Relaxed structures: P6/mmm ScB2(10-11) on P6/mmm SrAg5(10-10)

7 cells of ScB2(10-11) on 4 of SrAg5(10-10), with [10-1-2] along [0001]; the film is strained by +3.6% and +2.0% in the plane and −0.6% along its normal. The learned potential PET-MAD placed the film on the substrate, for up to three pairs of terminations. DFT then relaxed up to 6 Å on each side of the interface, with the rest of the substrate held and the rest of the film rigid, and the same atoms of each slab alone.

The interface (60 Ag, 84 B, 42 Sc and 12 Sr atoms), relaxed in r2SCAN+rVV10:
198
Lattice="-9.0961 0 0 -4.548 -11.3937 0 0 0 40.32" pbc="T T F"
Ag -11.375 -11.392 7.304
Ag -6.827 -11.392 7.304
Ag -6.827 -5.696 7.304
Ag -2.279 -5.696 7.304
Sr -9.096 -8.544 7.364
Sr -4.548 -8.544 7.364
Sr -9.096 -2.847 7.364
Sr -4.548 -2.847 7.364
Ag -9.102 -11.391 8.936
Ag -4.554 -11.391 8.936
Ag -9.102 -5.694 8.936
Ag -4.554 -5.694 8.936
Ag -11.372 -9.964 9.727
Ag -6.824 -9.964 9.727
Ag -11.372 -7.13 9.727
Ag -6.823 -7.13 9.727
Ag -6.824 -4.268 9.727
Ag -2.276 -4.268 9.727
Ag -6.823 -1.433 9.727
Ag -2.275 -1.433 9.727
Ag -9.098 -8.546 10.572
Ag -4.55 -8.546 10.572
Ag -9.098 -2.849 10.572
Ag -4.55 -2.849 10.572
Ag -11.37 -8.545 12.19
Ag -6.822 -8.545 12.19
Sr -9.096 -5.697 12.19
Sr -4.548 -5.697 12.19
Ag -6.822 -2.848 12.19
Ag -2.274 -2.848 12.19
Sr -4.548 0 12.19
Sr 0 0 12.19
Ag -9.096 -8.545 13.834
Ag -4.548 -8.545 13.834
Ag -9.096 -2.848 13.834
Ag -4.548 -2.848 13.834
Ag -11.37 -9.97 14.656
Ag -6.822 -9.97 14.656
Ag -11.37 -7.121 14.656
Ag -6.822 -7.121 14.656
Ag -6.822 -4.273 14.656
Ag -2.274 -4.273 14.656
Ag -6.822 -1.424 14.656
Ag -2.274 -1.424 14.656
Ag -9.096 -5.697 15.479
Ag -4.548 -5.697 15.479
Ag -4.548 0 15.479
Ag 0 0 15.479
Ag -6.798 -11.376 17.038
Ag -11.417 -11.378 17.149
Sr -9.071 -8.534 17.106
Sr -4.426 -8.508 17.125
Ag -11.359 -5.722 17.148
Sr -8.97 -2.883 17.101
Sr -4.541 -2.857 17.099
Ag -6.811 -5.668 17.159
Ag -4.56 -11.392 18.835
Ag -4.681 0 18.754
Ag -9.105 -5.799 18.885
Ag -4.565 -5.566 18.887
Ag -2.488 -1.403 19.342
Ag -7.047 -9.99 19.371
Ag -2.188 -4.11 19.446
Ag -6.709 -7.27 19.484
Ag -11.309 -9.887 19.688
Ag -6.777 -1.455 19.708
Ag -11.494 -6.923 19.756
Ag -6.94 -4.429 19.764
Ag -9.252 -2.421 20.214
Ag -4.708 -9.008 20.258
Ag -9.161 -8.289 20.326
Ag -4.611 -3.042 20.326
B -10.142 -9.741 22.023
B -10.183 -6.488 22.023
B -5.636 -4.815 22.019
B -5.597 -1.562 22.022
B -5.644 -11.344 22.06
B -5.613 -8.042 22.079
B -10.159 -3.257 22.084
Sc -12.178 -11.349 22.171
Sc -7.586 -9.727 22.231
Sc -7.614 -6.443 22.192
Sc -3.066 -4.863 22.191
Sc -3.037 -1.572 22.221
Sc -12.122 -8.096 22.271
Sc -7.571 -3.208 22.272
B -9.609 -11.348 22.602
B -5.069 -9.723 22.622
B -5.079 -6.439 22.616
B -9.627 -4.86 22.616
B -9.616 -1.576 22.61
B -9.613 -8.095 22.652
B -5.065 -3.204 22.651
B -8.463 -11.348 24.014
B -3.908 -9.725 24.016
B -8.454 -8.089 24.024
B -3.918 -6.451 24.015
B -8.467 -4.849 24.014
B -3.906 -3.208 24.022
B -8.457 -1.575 24.014
Sc -5.93 -11.348 24.406
Sc -10.469 -9.728 24.387
Sc -5.928 -8.088 24.396
Sc -10.474 -6.468 24.397
Sc -5.923 -4.833 24.395
Sc -1.381 -3.213 24.396
Sc -5.922 -1.575 24.387
B -12.451 -11.349 24.73
B -7.9 -9.72 24.739
B -3.357 -8.091 24.741
B -7.901 -6.467 24.737
B -3.354 -4.836 24.737
B -7.906 -3.21 24.741
B -3.352 -1.582 24.737
B -11.33 -11.348 26.154
B -6.778 -9.721 26.159
B -11.327 -8.092 26.156
B -6.782 -6.462 26.158
B -2.232 -4.839 26.159
B -6.778 -3.209 26.155
B -2.23 -1.581 26.158
Sc -8.774 -11.348 26.497
Sc -4.226 -9.72 26.498
Sc -8.774 -8.094 26.501
Sc -4.226 -6.463 26.499
Sc -8.775 -4.838 26.5
Sc -4.226 -3.208 26.499
Sc -8.773 -1.582 26.498
B -6.213 -11.348 26.874
B -10.761 -9.72 26.874
B -6.213 -8.093 26.874
B -10.761 -6.465 26.874
B -6.213 -4.837 26.874
B -1.665 -3.209 26.874
B -6.213 -1.582 26.874
B -5.085 -11.348 28.296
B -9.633 -9.72 28.296
B -5.085 -8.092 28.296
B -9.633 -6.465 28.296
B -5.085 -4.837 28.296
B -9.633 -3.209 28.296
B -5.085 -1.582 28.296
Sc -11.636 -11.346 28.654
Sc -7.088 -9.718 28.654
Sc -11.636 -8.091 28.654
Sc -7.088 -6.463 28.654
Sc -2.54 -4.835 28.654
Sc -7.088 -3.208 28.654
Sc -2.54 -1.58 28.654
B -9.069 -11.348 29.006
B -4.521 -9.72 29.006
B -9.069 -8.092 29.006
B -4.521 -6.465 29.006
B -9.069 -4.837 29.006
B -4.521 -3.209 29.006
B -9.069 -1.582 29.006
B -7.963 -11.348 30.45
B -12.511 -9.72 30.45
B -7.963 -8.093 30.45
B -3.415 -6.465 30.45
B -7.963 -4.837 30.45
B -3.415 -3.209 30.45
B -7.963 -1.582 30.45
Sc -5.412 -11.348 30.735
Sc -9.96 -9.72 30.735
Sc -5.412 -8.092 30.735
Sc -9.96 -6.465 30.735
Sc -5.412 -4.837 30.735
Sc -9.96 -3.209 30.735
Sc -5.412 -1.581 30.735
B -11.971 -11.347 31.161
B -7.423 -9.719 31.161
B -11.971 -8.092 31.161
B -7.423 -6.464 31.161
B -2.875 -4.836 31.161
B -7.423 -3.209 31.161
B -2.874 -1.581 31.161
B -10.782 -11.346 32.618
B -6.234 -9.718 32.618
B -10.782 -8.091 32.618
B -6.234 -6.463 32.618
B -10.782 -4.835 32.618
B -6.234 -3.208 32.618
B -1.686 -1.58 32.618
Sc -8.261 -11.346 32.957
Sc -12.809 -9.718 32.957
Sc -8.261 -8.091 32.957
Sc -3.713 -6.463 32.957
Sc -8.261 -4.835 32.957
Sc -3.713 -3.208 32.957
Sc -8.261 -1.58 32.957
B -5.67 -11.347 33.066
B -10.219 -9.719 33.066
B -5.67 -8.091 33.066
B -10.219 -6.463 33.066
B -5.67 -4.836 33.066
B -10.219 -3.208 33.066
B -5.67 -1.581 33.066

The strained slab of P6/mmm ScB2(10-11) alone (84 B and 42 Sc atoms), relaxed in r2SCAN+rVV10:
126
Lattice="-9.0961 0 0 -4.548 -11.3937 0 0 0 24" pbc="T T F"
B -5.658 -11.345 6.525
B -10.206 -9.718 6.525
B -5.658 -8.09 6.525
B -10.206 -6.462 6.525
B -5.658 -4.835 6.525
B -10.206 -3.207 6.525
B -5.658 -1.579 6.525
Sc -12.175 -11.349 6.625
Sc -7.627 -9.722 6.625
Sc -12.175 -8.094 6.625
Sc -7.627 -6.466 6.625
Sc -3.078 -4.839 6.625
Sc -7.627 -3.211 6.625
Sc -3.078 -1.583 6.625
B -9.65 -11.347 6.988
B -5.102 -9.719 6.988
B -9.65 -8.091 6.988
B -5.102 -6.463 6.988
B -9.65 -4.836 6.988
B -5.102 -3.208 6.988
B -9.65 -1.581 6.988
B -8.458 -11.345 8.423
B -3.91 -9.717 8.423
B -8.458 -8.09 8.423
B -3.91 -6.462 8.423
B -8.458 -4.835 8.423
B -3.91 -3.207 8.423
B -8.458 -1.579 8.423
Sc -5.939 -11.343 8.836
Sc -10.487 -9.715 8.836
Sc -5.939 -8.087 8.836
Sc -10.488 -6.46 8.836
Sc -5.939 -4.832 8.836
Sc -1.391 -3.204 8.836
Sc -5.939 -1.577 8.836
B -12.466 -11.344 9.142
B -7.918 -9.717 9.142
B -3.37 -8.089 9.142
B -7.918 -6.461 9.142
B -3.37 -4.834 9.142
B -7.918 -3.206 9.142
B -3.37 -1.578 9.142
B -11.349 -11.344 10.573
B -6.801 -9.716 10.573
B -11.349 -8.088 10.573
B -6.801 -6.461 10.573
B -2.253 -4.833 10.573
B -6.801 -3.205 10.573
B -2.253 -1.578 10.573
Sc -8.795 -11.344 10.909
Sc -4.247 -9.716 10.909
Sc -8.795 -8.089 10.909
Sc -4.247 -6.461 10.909
Sc -8.795 -4.833 10.909
Sc -4.247 -3.206 10.909
Sc -8.795 -1.578 10.909
B -6.239 -11.344 11.291
B -10.788 -9.716 11.291
B -6.239 -8.089 11.291
B -10.788 -6.461 11.291
B -6.239 -4.833 11.291
B -1.692 -3.206 11.291
B -6.239 -1.578 11.291
B -5.112 -11.344 12.713
B -9.66 -9.716 12.713
B -5.112 -8.089 12.713
B -9.66 -6.461 12.713
B -5.112 -4.833 12.713
B -9.66 -3.206 12.713
B -5.112 -1.578 12.713
Sc -11.663 -11.342 13.071
Sc -7.115 -9.715 13.071
Sc -11.663 -8.087 13.071
Sc -7.115 -6.459 13.071
Sc -2.567 -4.832 13.071
Sc -7.115 -3.204 13.071
Sc -2.567 -1.576 13.071
B -9.095 -11.344 13.424
B -4.547 -9.716 13.424
B -9.095 -8.089 13.424
B -4.547 -6.461 13.424
B -9.095 -4.833 13.424
B -4.547 -3.206 13.424
B -9.095 -1.578 13.424
B -7.989 -11.344 14.867
B -12.537 -9.716 14.867
B -7.989 -8.089 14.867
B -3.441 -6.461 14.867
B -7.989 -4.833 14.867
B -3.441 -3.206 14.867
B -7.989 -1.578 14.867
Sc -5.438 -11.344 15.152
Sc -9.986 -9.716 15.152
Sc -5.438 -8.088 15.152
Sc -9.987 -6.461 15.152
Sc -5.438 -4.833 15.152
Sc -9.986 -3.206 15.152
Sc -5.438 -1.578 15.152
B -11.997 -11.343 15.578
B -7.449 -9.716 15.578
B -11.997 -8.088 15.578
B -7.449 -6.46 15.578
B -2.901 -4.833 15.578
B -7.449 -3.205 15.578
B -2.901 -1.577 15.578
B -10.808 -11.342 17.035
B -6.26 -9.715 17.035
B -10.808 -8.087 17.035
B -6.26 -6.459 17.035
B -10.808 -4.832 17.035
B -6.26 -3.204 17.035
B -1.712 -1.576 17.035
Sc -8.287 -11.342 17.374
Sc -12.835 -9.714 17.374
Sc -8.287 -8.087 17.374
Sc -3.739 -6.459 17.374
Sc -8.287 -4.832 17.374
Sc -3.739 -3.204 17.374
Sc -8.287 -1.576 17.374
B -5.697 -11.343 17.484
B -10.245 -9.715 17.484
B -5.697 -8.088 17.484
B -10.245 -6.46 17.484
B -5.697 -4.832 17.484
B -10.245 -3.204 17.484
B -5.697 -1.577 17.484

The interface (60 Ag, 84 B, 42 Sc and 12 Sr atoms), relaxed in r2SCAN+rVV10:
198
Lattice="-9.0961 0 0 -4.548 -11.3937 0 0 0 40.32" pbc="T T F"
Ag -9.101 -5.696 7.027
Ag -4.553 -5.696 7.027
Ag -4.553 0.001 7.027
Ag -0.005 0.001 7.027
Ag -11.374 -10.008 7.763
Ag -6.826 -10.008 7.763
Ag -11.374 -7.079 7.763
Ag -6.826 -7.079 7.763
Ag -6.826 -4.311 7.763
Ag -2.278 -4.311 7.763
Ag -6.826 -1.382 7.763
Ag -2.278 -1.382 7.763
Ag -9.1 -8.542 8.379
Ag -4.552 -8.542 8.379
Ag -9.1 -2.846 8.379
Ag -4.552 -2.846 8.379
Ag -11.371 -8.544 10.143
Ag -6.823 -8.544 10.143
Sr -9.099 -5.696 10.145
Sr -4.551 -5.696 10.145
Ag -6.823 -2.847 10.143
Ag -2.275 -2.847 10.143
Sr -4.551 0.001 10.145
Sr -0.003 0.001 10.145
Ag -9.096 -8.545 11.765
Ag -4.548 -8.545 11.765
Ag -9.096 -2.848 11.765
Ag -4.548 -2.848 11.765
Ag -11.37 -9.97 12.587
Ag -6.822 -9.97 12.587
Ag -11.37 -7.121 12.587
Ag -6.822 -7.121 12.587
Ag -6.822 -4.273 12.587
Ag -2.274 -4.273 12.587
Ag -6.822 -1.424 12.587
Ag -2.274 -1.424 12.587
Ag -9.096 -5.697 13.409
Ag -4.548 -5.697 13.409
Ag -4.548 0 13.409
Ag 0 0 13.409
Sr -9.096 -8.545 15.054
Sr -4.548 -8.545 15.054
Ag -6.822 -5.697 15.054
Ag -2.274 -5.697 15.054
Sr -9.096 -2.848 15.054
Sr -4.548 -2.848 15.054
Ag -6.822 0 15.054
Ag -2.274 0 15.054
Ag -9.104 -5.69 16.641
Ag -4.525 -5.698 16.634
Ag -4.546 -11.38 16.662
Ag -4.545 -0.008 16.665
Ag -6.808 -7.127 17.447
Ag -6.803 -4.257 17.442
Ag -11.37 -9.966 17.505
Ag -11.372 -7.14 17.543
Ag -2.267 -1.427 17.501
Ag -6.831 -9.945 17.56
Ag -2.286 -4.252 17.554
Ag -6.841 -1.442 17.564
Ag -4.527 -8.563 18.334
Ag -9.055 -8.538 18.345
Ag -4.533 -2.814 18.334
Ag -9.057 -2.876 18.357
Sr -9.478 -5.726 19.8
Sr -4.672 -5.682 19.826
Sr -9.496 -11.352 19.851
Sr -0.398 -0.039 19.85
Ag -11.351 -8.719 20.092
Ag -6.734 -7.99 20.093
Ag -6.754 -3.399 20.094
Ag -2.257 -2.651 20.095
B -10.293 -8.925 22.242
B -5.746 -7.318 22.243
B -5.744 -4.02 22.24
B -1.198 -2.412 22.245
B -5.767 -10.548 22.359
B -10.32 -5.667 22.373
B -5.769 -0.788 22.363
Sc -12.242 -10.537 22.542
Sc -7.736 -8.953 22.5
Sc -3.153 -7.31 22.512
Sc -7.684 -5.669 22.53
Sc -3.153 -4.033 22.511
Sc -7.734 -2.39 22.499
Sc -3.145 -0.805 22.543
B -9.726 -10.564 22.84
B -9.736 -7.282 22.846
B -5.174 -5.671 22.799
B -9.737 -4.055 22.847
B -0.628 -0.775 22.841
B -5.206 -8.94 22.863
B -5.205 -2.398 22.862
B -8.575 -10.554 24.281
B -4.027 -8.923 24.271
B -8.568 -7.301 24.263
B -4.035 -5.67 24.265
B -8.567 -4.039 24.262
B -4.027 -2.417 24.27
B -8.574 -0.786 24.281
Sc -10.578 -8.925 24.648
Sc -6.033 -7.298 24.646
Sc -6.033 -4.044 24.645
Sc -1.481 -2.417 24.649
Sc -6.035 -10.558 24.695
Sc -10.583 -5.671 24.701
Sc -6.035 -0.783 24.698
B -12.566 -10.554 25.004
B -8.015 -8.926 24.994
B -3.472 -7.295 24.992
B -8.011 -5.671 24.994
B -3.473 -4.046 24.991
B -8.015 -2.414 24.994
B -3.47 -0.787 25.005
B -11.443 -10.548 26.421
B -6.898 -8.922 26.418
B -11.446 -7.301 26.418
B -6.891 -5.67 26.416
B -2.35 -4.042 26.417
B -6.897 -2.421 26.418
B -2.347 -0.793 26.422
Sc -8.892 -10.553 26.767
Sc -4.345 -8.924 26.766
Sc -8.89 -7.299 26.764
Sc -4.346 -5.672 26.765
Sc -8.89 -4.044 26.762
Sc -4.345 -2.418 26.766
Sc -8.892 -0.791 26.767
B -6.332 -10.555 27.139
B -10.88 -8.927 27.139
B -6.332 -7.3 27.139
B -10.88 -5.672 27.139
B -6.332 -4.044 27.139
B -1.784 -2.417 27.139
B -6.332 -0.789 27.139
B -5.204 -10.555 28.56
B -9.752 -8.927 28.56
B -5.204 -7.299 28.56
B -9.752 -5.672 28.56
B -5.204 -4.044 28.56
B -9.752 -2.416 28.56
B -5.204 -0.789 28.56
Sc -11.755 -10.553 28.919
Sc -7.207 -8.925 28.919
Sc -11.755 -7.298 28.919
Sc -7.207 -5.67 28.919
Sc -2.659 -4.042 28.919
Sc -7.207 -2.415 28.919
Sc -2.659 -0.787 28.919
B -9.188 -10.555 29.271
B -4.639 -8.927 29.271
B -9.188 -7.3 29.271
B -4.639 -5.672 29.271
B -9.188 -4.044 29.271
B -4.639 -2.417 29.271
B -9.188 -0.789 29.271
B -8.082 -10.555 30.715
B -12.63 -8.927 30.715
B -8.082 -7.3 30.715
B -3.534 -5.672 30.715
B -8.082 -4.044 30.715
B -3.534 -2.417 30.715
B -8.082 -0.789 30.715
Sc -5.531 -10.555 31
Sc -10.079 -8.927 31
Sc -5.531 -7.299 31
Sc -10.079 -5.671 31
Sc -5.531 -4.044 31
Sc -0.983 -2.416 31
Sc -5.531 -0.788 31
B -12.089 -10.554 31.426
B -7.541 -8.926 31.426
B -2.993 -7.299 31.426
B -7.541 -5.671 31.426
B -2.993 -4.043 31.426
B -7.541 -2.416 31.426
B -2.993 -0.788 31.426
B -10.901 -10.553 32.883
B -6.353 -8.925 32.883
B -10.901 -7.298 32.883
B -6.353 -5.67 32.883
B -1.805 -4.042 32.883
B -6.353 -2.415 32.883
B -1.805 -0.787 32.883
Sc -8.38 -10.553 33.222
Sc -3.831 -8.925 33.222
Sc -8.38 -7.298 33.222
Sc -3.831 -5.67 33.222
Sc -8.38 -4.042 33.222
Sc -3.831 -2.414 33.222
Sc -8.38 -0.787 33.222
B -5.789 -10.553 33.331
B -10.337 -8.926 33.331
B -5.789 -7.298 33.331
B -10.337 -5.67 33.331
B -5.789 -4.043 33.331
B -1.241 -2.415 33.331
B -5.789 -0.787 33.331
